Relaxed surfaces of Mg20Sb13 (R-3m)

Miller indices refer to the conventional cell with roughly a = 9.2 Å, c = 81.9 Å. A slab's termination, or an adsorbate's site, needn't be the most stable one. Unless it was free, the lattice is the bulk crystal's, which may come from another functional.

A (0001) slab (40 Mg and 26 Sb atoms), relaxed in r2SCAN+rVV10:
66
Lattice="8.9964 0 0 -4.4982 7.7911 0 0 0 39.2863" pbc="T T F"
Sb 4.498 2.597 6.905
Mg 2.66 1.536 8.665
Mg 6.337 1.536 8.665
Mg 4.498 4.72 8.665
Sb 0 0 9.177
Sb -2.198 3.925 10.476
Sb 2.198 3.925 10.476
Sb 0 7.732 10.476
Mg 0 2.151 11.136
Mg -2.635 6.716 11.136
Mg 2.635 6.716 11.136
Mg 4.498 2.597 11.46
Mg 0 5.194 11.873
Mg 4.498 0.115 13.333
Mg 2.349 3.838 13.333
Mg 6.648 3.838 13.333
Mg 0 0 13.577
Sb 0 2.657 14.241
Sb -2.197 6.462 14.241
Sb 2.197 6.462 14.241
Sb 4.498 2.597 14.494
Mg 2.246 1.297 16.025
Mg 6.75 1.297 16.025
Mg 4.498 5.197 16.025
Mg 0 5.194 16.07
Sb 0 0 17.616
Sb 4.498 0.006 17.667
Sb 2.254 3.892 17.667
Sb 6.742 3.892 17.667
Mg 0 2.599 18.689
Mg 4.498 2.597 18.71
Mg -2.248 6.492 18.689
Mg 2.248 6.492 18.689
Mg 0 0 20.576
Mg -2.248 3.896 20.597
Mg 2.248 3.896 20.597
Mg 0 7.79 20.597
Sb 0 2.591 21.62
Sb -2.254 6.496 21.62
Sb 2.254 6.496 21.62
Sb 4.498 2.597 21.67
Mg 0 5.194 23.217
Mg 2.252 1.3 23.261
Mg 6.744 1.3 23.261
Mg 4.498 5.191 23.261
Sb 0 0 24.792
Sb -2.197 3.926 25.045
Sb 2.197 3.926 25.045
Sb 0 7.731 25.045
Mg 4.498 2.597 25.709
Mg 0 2.482 25.953
Mg -2.349 6.55 25.953
Mg 2.349 6.55 25.953
Mg 0 5.194 27.413
Mg 0 0 27.827
Mg 4.498 0.446 28.15
Mg 2.635 3.673 28.15
Mg 6.361 3.673 28.15
Sb 0 2.657 28.81
Sb -2.198 6.463 28.81
Sb 2.198 6.463 28.81
Sb 4.498 2.597 30.109
Mg 1.838 1.061 30.621
Mg 7.158 1.061 30.621
Mg 4.498 5.668 30.621
Sb 0 0 32.381

A (10-17) slab (120 Mg and 78 Sb atoms), relaxed in r2SCAN+rVV10 with the first 60 atoms held:
198
Lattice="8.9964 0 0 -4.4982 33.158 0 0 0 35.0228" pbc="T T F"
Mg 0 12.159 14.836
Mg 4.498 12.201 14.81
Sb 0 31.113 14.831
Mg -2.479 24.183 14.875
Mg 2.479 24.183 14.875
Sb 4.498 26.102 15.011
Mg 0 1.928 15.332
Sb 2.236 13.743 15.341
Sb 6.76 13.743 15.341
Mg 4.498 15.834 15.532
Mg 0 15.855 15.525
Mg 2.321 3.996 15.579
Mg 6.675 3.996 15.579
Sb -2.319 17.989 15.624
Sb 2.319 17.989 15.624
Sb 0 5.439 16.04
Sb 4.498 5.63 16.011
Mg 2.244 7.643 16.247
Mg 6.752 7.643 16.247
Mg 0 19.382 16.312
Mg 4.498 19.566 16.29
Sb 4.498 9.739 16.405
Sb 0 9.684 16.458
Mg 0 22.445 16.644
Mg 2.251 11.294 16.957
Mg 6.746 11.294 16.957
Sb 2.223 1.543 17.119
Sb 6.774 1.543 17.119
Mg 0 32.686 17.223
Mg 4.498 22.48 17.386
Mg 4.498 3.15 17.637
Mg 4.498 26.101 17.8
Sb -2.223 24.086 17.904
Sb 2.223 24.086 17.904
Mg 2.251 14.335 18.066
Mg 6.746 14.335 18.066
Mg 0 3.184 18.379
Sb 0 15.945 18.565
Sb 4.498 15.891 18.618
Mg 4.498 6.063 18.732
Mg 0 6.248 18.711
Mg -2.244 17.986 18.776
Mg 2.244 17.986 18.776
Sb 4.498 19.999 19.012
Sb 0 20.19 18.983
Sb 2.319 7.641 19.399
Sb 6.678 7.641 19.399
Mg -2.321 21.633 19.444
Mg 2.321 21.633 19.444
Mg 0 9.775 19.498
Mg 4.498 9.795 19.491
Sb 2.236 11.887 19.681
Sb 6.76 11.887 19.681
Mg 0 23.701 19.691
Sb 0 32.685 20.012
Mg 2.479 1.446 20.148
Mg 6.517 1.446 20.148
Mg 4.498 13.428 20.212
Mg 0 13.47 20.187
Sb 4.498 27.674 20.191
Mg 2.353 16.156 7.71
Mg 6.643 16.156 7.71
Sb 4.498 17.902 7.859
Sb 0 17.5 8.046
Sb 0 21.979 8.308
Mg 0 7.894 8.355
Mg 4.498 8.035 8.464
Mg -1.719 19.843 8.627
Mg 1.719 19.843 8.627
Sb 2.198 9.527 8.663
Sb 6.798 9.527 8.663
Sb 4.498 1.914 8.843
Mg 0 30.68 8.772
Sb 2.303 13.583 8.882
Sb 6.693 13.583 8.882
Mg 0 11.596 9.196
Mg 4.498 11.631 9.179
Sb 0 1.358 9.251
Mg 2.522 0.031 9.365
Mg 6.475 0.031 9.365
Mg 0 15.031 9.627
Sb 0 5.408 9.668
Sb 4.498 5.529 9.705
Mg 4.498 15.157 9.692
Mg 2.23 3.526 9.909
Mg 6.767 3.526 9.909
Mg 2.219 7.002 10.395
Mg 6.778 7.002 10.395
Mg 4.498 18.229 10.598
Sb -2.164 30.57 10.608
Sb 2.164 30.57 10.608
Mg 0 18.045 10.863
Mg 4.498 32.191 10.934
Mg 0 21.837 11.066
Mg 4.498 29.029 11.097
Mg 2.236 9.97 11.471
Mg 6.76 9.97 11.471
Sb -2.221 19.74 11.541
Sb 2.221 19.74 11.541
Mg 4.498 1.762 11.743
Mg 0 1.897 12.026
Mg 2.288 13.664 12.033
Mg 6.709 13.664 12.033
Sb 0 11.558 12.108
Sb 4.498 11.559 12.082
Mg 0 31.935 12.052
Sb 0 15.593 12.406
Sb 4.498 15.824 12.397
Mg 0 5.522 12.847
Mg 4.498 5.503 12.752
Sb 2.305 3.267 12.877
Sb 6.692 3.267 12.877
Mg -2.155 17.237 12.971
Mg 2.155 17.237 12.971
Sb 2.247 7.559 13.141
Sb 6.75 7.559 13.141
Mg 4.498 19.422 13.329
Sb 0 23.401 13.618
Mg -2.499 30.469 13.615
Mg 2.499 30.469 13.615
Mg 0 9.108 13.703
Mg 4.498 9.12 13.686
Sb 4.498 28.566 13.786
Sb 4.498 32.7 13.761
Mg 2.762 0.568 14.233
Mg 6.235 0.568 14.233
Mg -1.653 20.9 14.176
Mg 1.653 20.9 14.176
Sb 4.498 21.954 14.614
Sb 4.498 3.676 20.409
Mg 1.653 4.729 20.847
Mg 7.343 4.729 20.847
Mg -2.762 25.061 20.79
Mg 2.762 25.061 20.79
Sb 0 30.221 21.237
Mg 0 16.521 21.32
Mg 4.498 16.509 21.336
Sb 0 26.087 21.262
Sb 0 2.229 21.405
Mg -1.999 28.318 21.408
Mg 1.999 28.318 21.408
Mg 4.498 6.207 21.694
Sb -2.247 18.071 21.882
Sb 2.247 18.071 21.882
Mg 2.155 8.392 22.052
Mg 6.841 8.392 22.052
Sb -2.305 22.362 22.146
Sb 2.305 22.362 22.146
Mg 0 20.107 22.176
Mg 4.498 20.126 22.271
Sb 4.498 9.805 22.626
Sb 0 10.036 22.616
Sb 0 14.072 22.915
Sb 4.498 14.07 22.941
Mg 2.288 11.965 22.99
Mg 6.709 11.965 22.99
Mg 0 23.732 22.997
Mg 4.498 26.852 22.971
Mg 4.498 23.867 23.279
Sb 2.221 5.889 23.482
Sb 6.775 5.889 23.482
Mg 2.236 15.659 23.551
Mg 6.76 15.659 23.551
Mg 0 29.759 23.926
Mg 0 3.792 23.957
Mg 0 26.596 24.089
Mg 0 7.585 24.16
Mg 4.498 7.4 24.425
Sb -2.335 28.217 24.415
Sb 2.335 28.217 24.415
Mg -2.219 18.627 24.627
Mg 2.219 18.627 24.627
Mg -2.23 22.103 25.114
Mg 2.23 22.103 25.114
Mg 4.498 10.472 25.331
Sb 4.498 20.1 25.318
Mg 0 10.598 25.396
Sb 0 20.222 25.355
Mg -2.522 25.598 25.658
Mg 2.522 25.598 25.658
Mg 0 14.033 25.826
Mg 4.498 13.998 25.844
Sb 0 24.272 25.772
Sb 2.303 12.047 26.14
Sb 6.693 12.047 26.14
Sb 4.498 23.715 26.18
Mg 4.498 28.107 26.251
Mg 1.719 5.786 26.396
Mg 7.277 5.786 26.396
Sb 2.198 16.102 26.36
Sb 6.798 16.102 26.36
Mg 4.498 17.594 26.559
Sb 0 3.65 26.715
Mg 0 17.735 26.667
Sb 0 8.129 26.977
Sb 4.498 7.728 27.164
Mg 2.353 9.473 27.313
Mg 6.643 9.473 27.313

A (11-20) slab (120 Mg and 78 Sb atoms), relaxed in r2SCAN+rVV10 with the first 94 atoms held:
198
Lattice="15.5822 0 0 5.1941 27.7303 0 0 0 27.9535" pbc="T T F"
Mg 3.763 10.953 11.498
Mg 17.013 16.777 11.498
Mg 6.493 0.968 11.726
Mg 14.285 0.968 11.729
Sb 1.306 1.966 11.715
Sb 9.097 1.966 11.741
Mg 3.898 3.631 11.733
Mg 11.689 3.631 11.723
Sb 6.533 5.362 11.658
Mg 1.34 6.316 11.655
Sb 9.074 9.211 11.701
Sb 11.702 18.519 11.701
Mg 19.436 21.415 11.655
Sb 14.244 22.369 11.658
Mg 9.087 24.099 11.723
Mg 16.878 24.099 11.733
Sb 11.679 25.764 11.741
Sb 19.47 25.764 11.715
Mg 6.492 26.762 11.729
Mg 14.283 26.762 11.726
Sb 14.324 5.362 11.797
Mg 9.131 6.316 11.8
Sb 16.866 9.211 11.754
Sb 3.911 18.519 11.754
Mg 11.645 21.415 11.8
Sb 6.452 22.369 11.797
Mg 11.554 10.953 11.958
Mg 9.222 16.777 11.958
Mg 6.173 8.53 12.281
Mg 14.603 19.201 12.281
Mg 10.388 0.918 13.977
Mg 2.595 0.968 13.977
Sb 5.194 2.041 13.977
Sb 12.97 1.966 13.977
Mg 7.785 3.631 13.977
Mg 15.582 3.611 13.977
Sb 10.388 5.186 13.977
Sb 2.517 5.362 13.977
Mg 5.194 6.15 13.977
Mg 12.902 6.316 13.977
Mg 15.582 7.91 13.977
Mg 10.388 8.152 13.977
Mg 3.236 8.53 13.977
Sb 13.015 9.211 13.977
Sb 5.194 10.958 13.977
Mg 8.057 10.953 13.977
Sb 10.388 12.483 13.977
Sb 10.388 15.247 13.977
Mg 12.72 16.777 13.977
Sb 15.582 16.773 13.977
Sb 7.761 18.519 13.977
Mg 17.54 19.201 13.977
Mg 10.388 19.579 13.977
Mg 5.194 19.821 13.977
Mg 7.874 21.415 13.977
Mg 15.582 21.58 13.977
Sb 18.259 22.369 13.977
Sb 10.388 22.545 13.977
Mg 5.194 24.12 13.977
Mg 12.991 24.099 13.977
Sb 15.582 25.69 13.977
Sb 7.806 25.764 13.977
Mg 10.388 26.812 13.977
Mg 18.181 26.762 13.977
Mg 6.173 8.53 15.672
Mg 14.603 19.201 15.672
Mg 11.554 10.953 15.996
Mg 9.222 16.777 15.996
Mg 6.493 0.968 16.227
Mg 14.285 0.968 16.224
Sb 1.306 1.966 16.239
Sb 9.097 1.966 16.213
Mg 3.898 3.631 16.221
Mg 11.689 3.631 16.231
Sb 14.324 5.362 16.156
Mg 9.131 6.316 16.154
Sb 16.866 9.211 16.2
Sb 3.911 18.519 16.2
Mg 11.645 21.415 16.154
Sb 6.452 22.369 16.156
Mg 9.087 24.099 16.231
Mg 16.878 24.099 16.221
Sb 11.679 25.764 16.213
Sb 19.47 25.764 16.239
Mg 6.492 26.762 16.224
Mg 14.283 26.762 16.227
Sb 6.533 5.362 16.295
Mg 1.34 6.316 16.298
Sb 9.074 9.211 16.252
Sb 11.702 18.519 16.252
Mg 19.436 21.415 16.298
Sb 14.244 22.369 16.295
Mg 3.763 10.953 16.456
Mg 17.013 16.777 16.456
Sb 9.186 1.908 7.008
Sb 11.59 25.822 7.008
Sb 16.584 9.178 7.109
Sb 4.192 18.552 7.109
Sb 13.7 5.604 7.17
Sb 7.076 22.126 7.17
Mg 6.583 0.946 7.278
Mg 16.335 6.405 7.293
Mg 4.441 21.325 7.293
Mg 14.194 26.784 7.278
Mg 11.422 3.736 7.725
Mg 9.354 23.994 7.725
Mg 3.317 10.602 7.918
Mg 17.459 17.128 7.918
Mg 13.874 8.443 7.965
Mg 6.903 19.287 7.965
Sb 9.76 5.694 9.1
Sb 11.016 22.036 9.1
Mg 15.069 4.086 9.349
Sb 2.32 5.091 9.251
Sb 18.456 22.639 9.251
Mg 5.707 23.644 9.349
Mg 10.339 0.94 9.399
Sb 13.014 1.976 9.392
Sb 5.195 2.058 9.423
Mg 7.982 3.326 9.4
Mg 2.338 8.054 9.365
Sb 5.174 8.982 9.449
Sb 12.923 10.748 9.444
Sb 7.853 16.983 9.444
Sb 15.602 18.748 9.449
Mg 18.438 19.676 9.365
Mg 12.795 24.404 9.4
Sb 15.581 25.673 9.423
Sb 7.763 25.754 9.392
Mg 10.438 26.79 9.399
Mg 15.739 10.78 9.465
Mg 5.038 16.95 9.465
Mg 2.698 0.881 9.597
Mg 7.691 7.646 9.617
Mg 13.086 20.084 9.617
Mg 18.078 26.849 9.597
Mg 12.58 6.121 9.714
Mg 4.777 6.203 9.713
Sb 2.388 12.501 9.667
Sb 18.389 15.229 9.667
Mg 15.999 21.527 9.713
Mg 8.197 21.609 9.714
Mg 11.132 8.53 9.844
Mg 9.644 19.2 9.844
Mg 13.875 8.514 11.291
Mg 6.901 19.217 11.291
Mg 13.875 8.514 16.662
Mg 6.901 19.217 16.662
Mg 11.132 8.53 18.11
Mg 9.644 19.2 18.11
Mg 12.58 6.121 18.24
Mg 4.777 6.203 18.241
Mg 15.999 21.527 18.241
Mg 8.197 21.609 18.24
Mg 7.691 7.646 18.337
Sb 2.388 12.501 18.287
Sb 18.389 15.229 18.287
Mg 13.086 20.084 18.337
Mg 2.698 0.881 18.356
Mg 18.078 26.849 18.356
Sb 5.195 2.058 18.53
Sb 5.174 8.982 18.505
Sb 12.923 10.748 18.509
Mg 15.739 10.78 18.489
Mg 5.038 16.95 18.489
Sb 7.853 16.983 18.509
Sb 15.602 18.748 18.505
Sb 15.581 25.673 18.53
Mg 10.339 0.94 18.555
Sb 13.014 1.976 18.562
Mg 7.982 3.326 18.553
Mg 15.069 4.086 18.604
Mg 2.338 8.054 18.588
Mg 18.438 19.676 18.588
Mg 5.707 23.644 18.604
Mg 12.795 24.404 18.553
Sb 7.763 25.754 18.562
Mg 10.438 26.79 18.555
Sb 2.32 5.091 18.703
Sb 18.456 22.639 18.703
Sb 9.76 5.694 18.854
Sb 11.016 22.036 18.854
Mg 13.874 8.443 19.988
Mg 3.317 10.602 20.035
Mg 17.459 17.128 20.035
Mg 6.903 19.287 19.988
Mg 11.422 3.736 20.228
Mg 9.354 23.994 20.228
Mg 6.583 0.946 20.676
Mg 16.335 6.405 20.66
Mg 4.441 21.325 20.66
Mg 14.194 26.784 20.676
Sb 13.7 5.604 20.784
Sb 16.584 9.178 20.845
Sb 4.192 18.552 20.845
Sb 7.076 22.126 20.784
Sb 9.186 1.908 20.945
Sb 11.59 25.822 20.945

A (10-14) slab (80 Mg and 52 Sb atoms), relaxed in r2SCAN+rVV10 with the first 74 atoms held:
132
Lattice="8.9964 0 0 0 29.6122 0 0 0 30.6584" pbc="T T F"
Mg 0 28.224 11.387
Mg 4.498 28.408 11.407
Mg 2.019 17.137 11.611
Mg 6.977 17.137 11.611
Mg 2.019 23.408 11.751
Mg 6.977 23.408 11.751
Mg 4.498 12.136 11.956
Mg 0 12.321 11.976
Sb 0 18.978 12.166
Sb 2.18 0.004 12.384
Sb 6.817 0.004 12.384
Sb 0 25.552 12.509
Mg 2.247 6.828 12.557
Mg 6.749 6.828 12.557
Mg 0 2.085 12.948
Mg 4.498 2.064 12.95
Mg 4.498 15.052 12.954
Sb 4.498 23.906 13.093
Mg 2.803 26.523 13.158
Mg 6.194 26.523 13.158
Sb 0 8.223 13.438
Sb 4.498 8.288 13.397
Sb 2.262 4.084 13.594
Sb 6.734 4.084 13.594
Mg 0 14.922 13.686
Mg 2.254 10.233 14.053
Mg 6.742 10.233 14.053
Mg 4.498 5.517 14.435
Mg 0 5.47 14.451
Sb 2.275 16.375 14.544
Sb 6.721 16.375 14.544
Mg 0 27.672 14.456
Sb 0 12.144 14.726
Sb 4.498 12.338 14.739
Mg 0 18.363 14.886
Mg 2.321 0.022 15.152
Mg 6.675 0.022 15.152
Mg 2.177 13.644 15.507
Mg 6.819 13.644 15.507
Mg 4.498 24.914 15.772
Sb 0 1.328 15.919
Sb 4.498 1.521 15.932
Sb 2.223 26.903 16.114
Sb 6.774 26.903 16.114
Mg 0 8.148 16.223
Mg 4.498 8.195 16.207
Mg 4.498 15.606 16.202
Mg 2.244 3.433 16.606
Mg 6.752 3.433 16.606
Mg 4.498 28.356 16.973
Sb 2.236 9.582 17.065
Sb 6.76 9.582 17.065
Sb 4.498 5.442 17.221
Sb 0 5.377 17.261
Mg 1.695 16.755 17.5
Mg 7.301 16.755 17.5
Sb 0 19.372 17.565
Mg 0 11.602 17.709
Mg 4.498 11.581 17.711
Mg 0 28.226 17.704
Mg 2.251 6.838 18.102
Mg 6.746 6.838 18.102
Sb 4.498 17.726 18.149
Sb 2.319 13.662 18.275
Sb 6.678 13.662 18.275
Sb 4.498 24.3 18.492
Mg 4.498 1.345 18.683
Mg 0 1.529 18.703
Mg 2.479 19.87 18.907
Mg 6.517 19.87 18.907
Mg 2.479 26.141 19.047
Mg 6.517 26.141 19.047
Mg 0 14.869 19.252
Mg 4.498 15.054 19.272
Mg 4.498 24.946 6.975
Mg 2.45 27.099 8.108
Mg 6.546 27.099 8.108
Sb 0 28.449 8.528
Sb 4.498 28.889 8.584
Mg 0 22.766 8.915
Sb 2.363 24.316 8.897
Sb 6.634 24.316 8.897
Mg 0 5.545 8.999
Mg 4.498 5.566 9.197
Mg 2.2 0.836 9.566
Mg 6.797 0.836 9.566
Sb 0 2.809 9.605
Mg 0 25.778 9.639
Sb 2.218 7.042 9.715
Sb 6.778 7.042 9.715
Sb 4.498 2.838 9.855
Mg 2.43 13.827 10.244
Mg 6.566 13.827 10.244
Sb 4.498 15.891 10.317
Mg 0 8.94 10.602
Mg 4.498 9.001 10.574
Mg 4.498 25.404 10.576
Mg 2.195 4.116 10.793
Mg 6.801 4.116 10.793
Sb 2.259 11.043 10.753
Sb 6.738 11.043 10.753
Sb 0 15.049 10.821
Sb 0 21.589 11.376
Sb 4.498 21.689 19.283
Sb 4.498 28.228 19.837
Sb 2.239 2.623 19.905
Sb 6.757 2.623 19.905
Mg 2.303 9.55 19.866
Mg 6.693 9.55 19.866
Mg 0 4.665 20.085
Mg 4.498 4.726 20.056
Mg 0 17.874 20.082
Sb 0 27.387 20.342
Mg 2.068 29.451 20.414
Mg 6.928 29.451 20.414
Sb 0 10.828 20.803
Sb 2.28 6.624 20.943
Sb 6.717 6.624 20.943
Mg 4.498 17.5 21.019
Sb 4.498 10.856 21.053
Mg 2.298 12.83 21.092
Mg 6.698 12.83 21.092
Mg 0 8.1 21.461
Mg 4.498 8.121 21.66
Mg 4.498 20.511 21.744
Sb 2.136 18.962 21.762
Sb 6.861 18.962 21.762
Sb 0 14.389 22.075
Sb 4.498 14.829 22.13
Mg 2.048 16.179 22.551
Mg 6.948 16.179 22.551
Mg 0 18.331 23.683

A (2 1 -3 10) slab (160 Mg and 104 Sb atoms), relaxed in r2SCAN+rVV10 with the first 104 atoms held:
264
Lattice="23.8022 0 0 3.4003 29.4163 0 0 0 27.1627" pbc="T T F"
Mg 9.979 10.21 11.312
Sb 17.002 14.388 11.267
Mg 20.82 21.542 11.345
Mg 14.712 12.799 11.362
Sb 23.782 10.984 11.455
Mg 15.475 19.024 11.495
Sb 5.921 20.895 11.56
Sb 17.862 20.906 11.593
Mg 8.501 22.059 11.675
Mg 13.601 24.274 11.932
Sb 9.346 28.705 11.911
Sb 21.267 28.711 11.927
Mg 20.402 0.444 12.037
Mg 25.448 24.139 12.047
Mg 6.797 26.977 12.021
Mg 18.702 26.995 12.01
Mg 8.5 0.398 12.055
Sb 4.224 25.155 12.06
Sb 16.23 25.186 12.146
Sb 9.272 7.178 12.241
Mg 1.7 2.503 12.35
Mg 13.602 2.55 12.332
Sb 21.278 7.209 12.326
Mg 23.857 8.225 12.34
Mg 6.801 5.369 12.377
Mg 18.705 5.387 12.366
Sb 4.236 3.654 12.46
Sb 16.156 3.659 12.476
Mg 11.901 8.09 12.455
Mg 17.002 10.305 12.712
Sb 7.641 11.458 12.794
Sb 19.582 11.469 12.826
Mg 10.027 13.34 12.892
Sb 25.522 21.38 12.932
Mg 4.682 10.822 13.041
Mg 10.79 19.565 13.025
Sb 8.501 17.976 13.12
Mg 15.524 22.154 13.075
Mg 23.039 19.666 13.309
Mg 9.324 24.583 13.301
Sb 5.1 29.13 13.337
Sb 16.992 29.205 13.323
Mg 4.252 0.889 13.442
Mg 16.151 0.889 13.44
Mg 12.542 10.951 13.404
Mg 18.702 22.943 13.445
Mg 21.334 24.614 13.39
Mg 14.449 27.465 13.4
Mg 26.358 27.467 13.406
Sb 13.601 19.742 13.536
Sb 23.802 25.838 13.461
Sb 5.153 7.655 13.586
Sb 3.4 13.605 13.626
Sb 11.849 25.692 13.577
Mg 9.349 3.041 13.721
Mg 21.253 3.042 13.723
Sb 17.002 7.509 13.702
Mg 22.102 10.404 13.718
Sb 23.812 4.142 13.84
Sb 11.901 4.216 13.826
Mg 2.552 5.882 13.763
Mg 14.446 5.88 13.757
Mg 19.47 8.733 13.772
Mg 4.46 22.396 13.759
Mg 7.678 8.764 13.861
Mg 17.765 13.681 13.854
Sb 8.501 15.371 14.043
Mg 1.478 11.193 14.088
Mg 6.211 13.781 14.138
Mg 12.32 22.524 14.121
Sb 15.282 11.966 14.231
Mg 6.974 20.007 14.271
Sb 21.222 21.877 14.336
Sb 9.361 21.889 14.369
Mg 23.802 23.042 14.451
Sb 9.366 0.277 14.703
Sb 21.247 0.271 14.687
Mg 5.1 25.257 14.708
Mg 11.901 1.427 14.813
Mg 23.801 1.381 14.831
Mg 16.947 25.121 14.823
Sb 19.526 26.138 14.836
Mg 10.201 27.978 14.786
Mg 22.098 27.96 14.797
Sb 7.729 26.168 14.922
Sb 24.573 8.161 15.017
Mg 5.102 3.532 15.108
Mg 17.002 3.486 15.126
Mg 10.205 6.37 15.142
Sb 12.777 8.191 15.102
Mg 15.356 9.208 15.116
Sb 19.537 4.636 15.236
Mg 22.102 6.352 15.153
Mg 3.4 9.073 15.231
Sb 7.656 4.642 15.252
Mg 8.501 11.287 15.488
Sb 22.942 12.441 15.57
Sb 11.081 12.452 15.602
Mg 25.329 14.323 15.668
Sb 17.021 22.363 15.708
Mg 19.983 11.805 15.817
Mg 26.092 20.548 15.801
Sb 23.802 18.959 15.896
Mg 7.023 23.137 15.851
Sb 24.686 9.21 7.102
Mg 9.997 8.139 7.168
Mg 21.994 8.508 7.361
Sb 12.616 9.228 7.378
Sb 9.841 5.374 7.806
Sb 21.757 5.685 7.916
Mg 2.546 11.463 7.896
Mg 2.601 1.012 8.143
Sb 5.218 2.06 8.124
Sb 17.158 2.053 8.122
Mg 24.361 6.657 8.26
Mg 5.771 8.933 8.318
Mg 14.622 0.905 8.353
Sb 20.347 10.585 8.377
Mg 7.318 4.072 8.549
Mg 19.196 4.146 8.496
Mg 12.154 6.629 8.501
Mg 14.919 8.045 8.528
Mg 10.944 11.221 8.507
Sb 25.04 13.734 8.481
Mg 18.003 9.193 8.634
Sb 8.413 9.953 8.613
Mg 23.307 11.526 8.596
Sb 5.87 27.669 8.878
Sb 17.498 6.439 8.967
Sb 17.868 27.576 9.086
Sb 5.686 6.283 9.181
Sb 25.31 23.653 9.189
Sb 13.112 24.175 9.22
Mg 22.629 24.633 9.193
Mg 20.548 28.526 9.151
Mg 8.343 28.828 9.315
Mg 10.564 23.181 9.45
Mg 10.265 1.578 9.579
Mg 22.244 1.664 9.613
Sb 12.791 2.652 9.575
Sb 0.95 2.757 9.562
Mg 8.42 7.082 9.553
Mg 3.357 26.216 9.554
Mg 15.228 26.211 9.632
Mg 15.413 4.025 9.682
Mg 3.639 4.098 9.662
Mg 20.226 7.143 9.693
Mg 1.589 9.196 9.868
Sb 15.92 10.397 10.033
Sb 4.183 10.455 10.128
Sb 10.419 20.487 10.141
Mg 18.515 12.223 10.242
Sb 17.05 17.039 10.188
Sb 13.482 28.322 10.312
Mg 13.044 9.855 10.365
Mg 23.971 21.389 10.416
Sb 25.566 28.414 10.388
Mg 17.772 23.426 10.51
Sb 8.617 24.867 10.562
Mg 23.137 27.007 10.623
Mg 4.424 29.341 10.597
Mg 16.192 29.264 10.632
Mg 8.058 19.143 10.713
Sb 22.182 19.242 10.651
Mg 3.41 22.079 10.695
Mg 6.151 23.682 10.735
Mg 11.435 26.234 10.734
Mg 17.776 1.956 10.835
Mg 22.867 4.962 10.79
Sb 1.627 6.46 10.845
Sb 13.654 6.456 10.796
Sb 11.847 12.663 10.795
Sb 20.344 24.345 10.797
Mg 5.882 1.968 10.869
Mg 10.939 4.823 10.911
Mg 19.336 18.547 10.857
Sb 20.361 3.207 11.02
Mg 4.118 7.674 11.011
Mg 6.841 9.428 11.04
Mg 21.137 9.955 10.979
Mg 2.2 12.864 10.951
Sb 8.47 3.137 11.054
Mg 16.158 7.675 11.136
Mg 12.83 21.561 11.21
Mg 4.172 11.786 15.953
Mg 24.646 25.672 16.027
Sb 17.042 0.723 16.143
Sb 5.131 0.793 16.109
Mg 10.16 23.919 16.122
Mg 14.802 20.482 16.212
Mg 19.666 23.392 16.184
Mg 12.884 25.673 16.152
Mg 7.719 1.963 16.294
Mg 19.627 1.975 16.328
Mg 21.468 14.8 16.305
Sb 15.374 26.887 16.317
Mg 6.063 28.524 16.252
Mg 5.567 7.113 16.429
Sb 20.459 9.001 16.366
Mg 10.851 9.665 16.428
Mg 8.944 14.204 16.45
Sb 5.154 20.683 16.367
Sb 3.348 26.89 16.367
Mg 17.936 28.385 16.373
Mg 0.81 4.083 16.531
Mg 17.667 6.34 16.539
Mg 13.592 11.268 16.468
Sb 18.621 14.104 16.512
Mg 12.578 4.005 16.566
Sb 8.384 8.48 16.601
Mg 23.031 9.92 16.653
Mg 16.833 11.958 16.746
Sb 15.238 4.933 16.774
Mg 3.957 23.492 16.798
Sb 3.52 5.025 16.85
Mg 22.289 21.124 16.92
Sb 6.582 12.86 17.022
Sb 23.753 16.307 16.974
Sb 12.818 22.892 17.034
Sb 24.884 22.95 17.13
Mg 15.412 24.151 17.295
Mg 15.159 2.267 17.549
Mg 1.774 7.136 17.53
Mg 20.578 26.204 17.47
Mg 13.362 29.249 17.501
Mg 25.391 29.322 17.481
Sb 12.652 1.174 17.601
Sb 0.81 1.278 17.588
Mg 3.336 2.353 17.584
Mg 13.644 7.131 17.609
Mg 8.581 26.265 17.61
Mg 6.437 10.165 17.713
Mg 8.658 4.519 17.847
Sb 3.89 9.172 17.943
Mg 20.256 4.82 18.012
Mg 18.175 8.714 17.969
Sb 15.494 9.694 17.974
Sb 11.316 27.064 17.982
Sb 22.936 5.771 18.077
Sb 23.306 26.908 18.196
Sb 11.132 5.677 18.285
Sb 8.589 23.394 18.549
Mg 22.8 24.154 18.528
Mg 17.497 21.821 18.567
Mg 25.884 25.302 18.635
Mg 9.684 29.275 18.613
Sb 15.763 19.613 18.681
Mg 6.058 22.126 18.656
Mg 4.847 26.718 18.662
Mg 21.607 29.201 18.667
Mg 22.782 3.025 18.809
Sb 20.457 22.762 18.786
Mg 11.23 24.414 18.844
Mg 16.443 26.69 18.903
Sb 8.383 1.87 19.039
Sb 20.246 1.878 19.041
Mg 11 2.919 19.02
Sb 19.047 27.662 19.247
Mg 14.455 21.883 19.267
Sb 7.161 27.973 19.357
Sb 4.386 24.118 19.785
Mg 18.809 24.839 19.801
Mg 7.005 25.208 19.995
Sb 16.118 24.137 20.06
